Relaxed structures from a DFT study of BH2 adsorbed on Rh(111) precovered with 6.0 Cl per nm²

They can include metastable forms and reference structures, such as a clean host or a free molecule. Learned potentials proposed many of the starting structures, and made any amorphous part.

A slab (BCl6H2Rh64), relaxed in rev-vdW-DF2 with the first 32 atoms held:
73
Lattice="10.7803 0 0 -5.3901 9.336 0 0 0 22.5" pbc="T T F"
Rh 0 1.556 6
Rh 2.695 1.556 6
Rh 5.39 1.556 6
Rh 8.085 1.556 6
Rh -1.347 3.89 6
Rh 1.347 3.89 6
Rh 4.043 3.89 6
Rh 6.738 3.89 6
Rh -2.695 6.224 6
Rh 0 6.224 6
Rh 2.695 6.224 6
Rh 5.39 6.224 6
Rh -4.043 8.558 6
Rh -1.348 8.558 6
Rh 1.348 8.558 6
Rh 4.043 8.558 6
Rh 1.347 0.778 8.2
Rh 4.043 0.778 8.2
Rh 6.738 0.778 8.2
Rh 9.433 0.778 8.2
Rh 0 3.112 8.2
Rh 2.695 3.112 8.2
Rh 5.39 3.112 8.2
Rh 8.085 3.112 8.2
Rh -1.347 5.446 8.2
Rh 1.347 5.446 8.2
Rh 4.043 5.446 8.2
Rh 6.738 5.446 8.2
Rh -2.695 7.78 8.2
Rh 0 7.78 8.2
Rh 2.695 7.78 8.2
Rh 5.39 7.78 8.2
Rh 0.029 0.013 10.408
Rh 2.69 0.02 10.368
Rh 1.338 2.332 10.364
Rh 4.049 2.327 10.366
Rh 6.739 2.348 10.366
Rh 9.412 2.32 10.377
Rh -2.69 4.679 10.402
Rh 0.007 4.659 10.383
Rh 2.687 4.672 10.361
Rh 5.376 4.671 10.375
Rh -1.345 6.993 10.369
Rh 1.354 7.021 10.369
Rh 4.049 6.994 10.412
Rh 6.726 7.006 10.37
Rh -0.01 9.329 10.37
Rh 2.709 9.335 10.366
Rh 2.7 1.546 12.531
Rh 5.373 1.556 12.523
Rh 8.057 1.577 12.526
Rh 1.336 3.879 12.51
Rh 4.041 3.882 12.522
Rh -2.657 6.207 12.532
Rh -1.342 8.57 12.521
Rh 1.336 8.559 12.527
Rh -1.368 3.896 12.556
Rh 6.719 3.901 12.557
Rh 0.011 6.23 12.552
Rh 2.678 6.249 12.573
Rh 5.358 6.187 12.57
Rh 4.025 8.527 12.589
Rh -0.044 1.558 12.693
Rh -4.048 8.565 12.65
B 5.324 9.242 14.046
H 4.023 8.53 14.221
Cl 6.655 0.833 14.426
Cl 2.818 3.004 14.428
Cl -2.545 7.8 14.436
Cl -0.726 2.914 14.593
Cl 6.079 5.02 14.559
Cl 1.308 6.247 14.552
H 0.193 0.016 15.216

A slab (BCl6H2Rh64), relaxed in rev-vdW-DF2 with the first 32 atoms held:
73
Lattice="10.7803 0 0 -5.3901 9.336 0 0 0 22.5" pbc="T T F"
Rh 0 1.556 6
Rh 2.695 1.556 6
Rh 5.39 1.556 6
Rh 8.085 1.556 6
Rh -1.347 3.89 6
Rh 1.347 3.89 6
Rh 4.043 3.89 6
Rh 6.738 3.89 6
Rh -2.695 6.224 6
Rh 0 6.224 6
Rh 2.695 6.224 6
Rh 5.39 6.224 6
Rh -4.043 8.558 6
Rh -1.348 8.558 6
Rh 1.348 8.558 6
Rh 4.043 8.558 6
Rh 1.347 0.778 8.2
Rh 4.043 0.778 8.2
Rh 6.738 0.778 8.2
Rh 9.433 0.778 8.2
Rh 0 3.112 8.2
Rh 2.695 3.112 8.2
Rh 5.39 3.112 8.2
Rh 8.085 3.112 8.2
Rh -1.347 5.446 8.2
Rh 1.347 5.446 8.2
Rh 4.043 5.446 8.2
Rh 6.738 5.446 8.2
Rh -2.695 7.78 8.2
Rh 0 7.78 8.2
Rh 2.695 7.78 8.2
Rh 5.39 7.78 8.2
Rh 0.001 0.025 10.378
Rh 5.38 0.008 10.37
Rh 1.355 2.323 10.366
Rh 4.053 2.332 10.413
Rh 6.728 2.345 10.375
Rh 9.422 2.325 10.366
Rh -2.686 4.665 10.367
Rh 0.001 4.681 10.37
Rh 2.682 4.653 10.37
Rh 5.383 4.673 10.362
Rh -4.045 7.011 10.364
Rh -1.367 6.996 10.367
Rh 1.356 7.005 10.37
Rh 4.054 7.001 10.382
Rh -2.691 9.304 10.408
Rh 2.688 9.325 10.402
Rh -0.032 1.569 12.526
Rh -1.356 3.904 12.523
Rh 1.341 3.899 12.527
Rh 6.744 3.895 12.522
Rh -2.684 6.224 12.532
Rh -0.008 6.213 12.521
Rh 5.394 6.239 12.51
Rh 1.381 8.533 12.532
Rh 2.713 1.586 12.589
Rh 5.407 1.602 12.57
Rh 8.066 1.566 12.557
Rh 4.013 3.892 12.572
Rh 2.695 6.211 12.552
Rh 4.027 8.572 12.555
Rh -4.067 8.594 12.69
Rh -1.357 8.56 12.651
B 2.738 0.102 14.047
H 2.701 1.587 14.222
Cl -0.087 3.154 14.426
Cl 6.899 5.39 14.429
Cl 0.057 7.639 14.437
Cl 6.778 1.56 14.559
Cl 3.332 5.078 14.552
Cl 5.198 8.501 14.592
H -2.619 9.158 15.215

A slab (BCl6H2Rh64), relaxed in rev-vdW-DF2 with the first 32 atoms held:
73
Lattice="10.7803 0 0 -5.3901 9.336 0 0 0 22.5" pbc="T T F"
Rh 0 1.556 6
Rh 2.695 1.556 6
Rh 5.39 1.556 6
Rh 8.085 1.556 6
Rh -1.347 3.89 6
Rh 1.347 3.89 6
Rh 4.043 3.89 6
Rh 6.738 3.89 6
Rh -2.695 6.224 6
Rh 0 6.224 6
Rh 2.695 6.224 6
Rh 5.39 6.224 6
Rh -4.043 8.558 6
Rh -1.348 8.558 6
Rh 1.348 8.558 6
Rh 4.043 8.558 6
Rh 1.347 0.778 8.2
Rh 4.043 0.778 8.2
Rh 6.738 0.778 8.2
Rh 9.433 0.778 8.2
Rh 0 3.112 8.2
Rh 2.695 3.112 8.2
Rh 5.39 3.112 8.2
Rh 8.085 3.112 8.2
Rh -1.347 5.446 8.2
Rh 1.347 5.446 8.2
Rh 4.043 5.446 8.2
Rh 6.738 5.446 8.2
Rh -2.695 7.78 8.2
Rh 0 7.78 8.2
Rh 2.695 7.78 8.2
Rh 5.39 7.78 8.2
Rh 5.398 0.004 10.373
Rh 10.766 0.019 10.369
Rh 1.353 2.326 10.367
Rh 6.707 2.345 10.41
Rh 9.416 2.333 10.365
Rh 4.043 2.357 10.368
Rh -2.68 4.654 10.38
Rh -0.007 4.681 10.372
Rh 2.68 4.663 10.368
Rh 5.396 4.666 10.362
Rh -1.358 7.014 10.402
Rh 1.356 7.004 10.371
Rh 4.045 7.006 10.362
Rh 6.726 6.993 10.384
Rh -2.701 9.324 10.37
Rh 2.683 9.331 10.413
Rh 0.005 1.558 12.523
Rh 2.688 1.566 12.515
Rh -1.33 3.907 12.526
Rh 1.358 3.891 12.526
Rh 4.026 3.881 12.534
Rh 2.688 6.216 12.521
Rh 5.391 6.215 12.512
Rh -1.393 8.541 12.531
Rh 8.103 1.524 12.598
Rh 5.393 1.564 12.644
Rh -2.682 6.228 12.554
Rh 0.01 6.238 12.552
Rh 1.377 8.519 12.569
Rh -4.061 8.569 12.557
Rh 4.053 8.579 12.569
Rh 6.771 3.896 12.686
B 6.798 2.25 14.044
H 8.093 1.535 14.232
Cl 3.883 0.793 14.429
Cl 0.063 3.173 14.427
Cl 3.908 5.34 14.427
Cl 7.447 5.258 14.592
Cl 0.646 7.359 14.56
Cl 5.418 8.585 14.553
H 6.525 2.368 15.209

A slab (BCl6H2Rh64), relaxed in rev-vdW-DF2 with the first 32 atoms held:
73
Lattice="10.7803 0 0 -5.3901 9.336 0 0 0 22.5" pbc="T T F"
Rh 0 1.556 6
Rh 2.695 1.556 6
Rh 5.39 1.556 6
Rh 8.085 1.556 6
Rh -1.347 3.89 6
Rh 1.347 3.89 6
Rh 4.043 3.89 6
Rh 6.738 3.89 6
Rh -2.695 6.224 6
Rh 0 6.224 6
Rh 2.695 6.224 6
Rh 5.39 6.224 6
Rh -4.043 8.558 6
Rh -1.348 8.558 6
Rh 1.348 8.558 6
Rh 4.043 8.558 6
Rh 1.347 0.778 8.2
Rh 4.043 0.778 8.2
Rh 6.738 0.778 8.2
Rh 9.433 0.778 8.2
Rh 0 3.112 8.2
Rh 2.695 3.112 8.2
Rh 5.39 3.112 8.2
Rh 8.085 3.112 8.2
Rh -1.347 5.446 8.2
Rh 1.347 5.446 8.2
Rh 4.043 5.446 8.2
Rh 6.738 5.446 8.2
Rh -2.695 7.78 8.2
Rh 0 7.78 8.2
Rh 2.695 7.78 8.2
Rh 5.39 7.78 8.2
Rh 4.031 2.337 10.343
Rh 2.698 0.013 10.366
Rh 5.365 0.003 10.393
Rh 8.082 0.018 10.383
Rh 1.34 2.337 10.407
Rh 6.729 2.315 10.372
Rh 9.431 2.331 10.361
Rh -2.703 4.682 10.371
Rh -0.008 4.662 10.373
Rh 2.692 4.671 10.372
Rh 5.391 4.657 10.383
Rh -1.327 7 10.383
Rh 1.354 7.001 10.393
Rh 4.032 7.015 10.371
Rh 6.728 6.997 10.367
Rh -5.377 9.332 10.37
Rh 2.685 1.572 12.55
Rh 8.071 1.557 12.527
Rh -1.35 3.897 12.526
Rh 4.051 3.869 12.511
Rh 6.721 3.901 12.532
Rh -2.71 6.209 12.528
Rh 2.731 6.245 12.549
Rh 5.386 6.221 12.548
Rh -4.035 8.558 12.518
Rh 4.068 8.582 12.548
Rh 0.027 1.536 12.561
Rh 1.313 3.88 12.562
Rh 0.017 6.188 12.559
Rh -1.322 8.539 12.641
Rh 1.404 8.532 12.585
Rh 5.376 1.547 12.673
B 0.142 9.229 14.025
H 1.467 8.498 14.205
Cl 7.996 3.193 14.419
Cl -2.761 7.69 14.432
Cl 3.882 2.452 14.475
Cl 4.113 6.114 14.547
Cl 10.144 0.414 14.559
Cl 0.613 5.013 14.56
H -0.115 9.334 15.193
